Relaxed crystal structures

Ba3Zn2As4 (C2/m), relaxed in r2SCAN:
{"group": "C2/m", "cell": {"a": 16.956, "b": 4.49, "c": 7.257, "beta": 113.48}, "sites": [["Ba", "2a", 0, 0, 0], ["Ba", "4i", 0.144, 0, 0.5843], ["Zn", "4i", 0.3292, 0, 0.0399], ["As", "4i", 0.2061, 0, 0.1614], ["As", "4i", 0.4883, 0, 0.3202]]}

BaCdZn (Pnma), relaxed in r2SCAN:
{"group": "Pnma", "cell": {"a": 8.352, "b": 5.151, "c": 8.034}, "sites": [["Ba", "4c", 0.0104, 0.25, 0.6902], ["Zn", "4c", 0.3255, 0.25, 0.4101], ["Cd", "4c", 0.1732, 0.25, 0.0907]]}

Ba2ZnSi3 (P6/mmm), relaxed in r2SCAN:
{"group": "P6/mmm", "cell": {"a": 8.351, "c": 5.132}, "sites": [["Ba", "1a", 0, 0, 0], ["Ba", "3f", 0.5, 0, 0], ["Zn", "2d", "1/3", "2/3", 0.5], ["Si", "6m", 0.165, 0.33, 0.5]]}

Ba2Zn3Sn (P6/mmm), relaxed in r2SCAN:
{"group": "P6/mmm", "cell": {"a": 9.271, "c": 4.891}, "sites": [["Ba", "1a", 0, 0, 0], ["Ba", "3f", 0.5, 0, 0], ["Sn", "2d", "1/3", "2/3", 0.5], ["Zn", "6m", 0.1632, 0.3264, 0.5]]}

Ba2Cd3Zn (P21/m), relaxed in r2SCAN:
{"group": "P2_1/m", "cell": {"a": 8.359, "b": 5.211, "c": 8.356, "beta": 88.1}, "sites": [["Ba", "2e", 0.0097, 0.25, 0.6877], ["Ba", "2e", 0.499, 0.25, 0.8007], ["Zn", "2e", 0.3224, 0.25, 0.409], ["Cd", "2e", 0.8221, 0.25, 0.0809], ["Cd", "2e", 0.187, 0.25, 0.1032], ["Cd", "2e", 0.6734, 0.25, 0.4214]]}

Ba2ZnGa3 (P6/mmm), relaxed in r2SCAN:
{"group": "P6/mmm", "cell": {"a": 8.825, "c": 5.124}, "sites": [["Ba", "1a", 0, 0, 0], ["Ba", "3f", 0.5, 0, 0], ["Zn", "2d", "1/3", "2/3", 0.5], ["Ga", "6m", 0.1665, 0.333, 0.5]]}
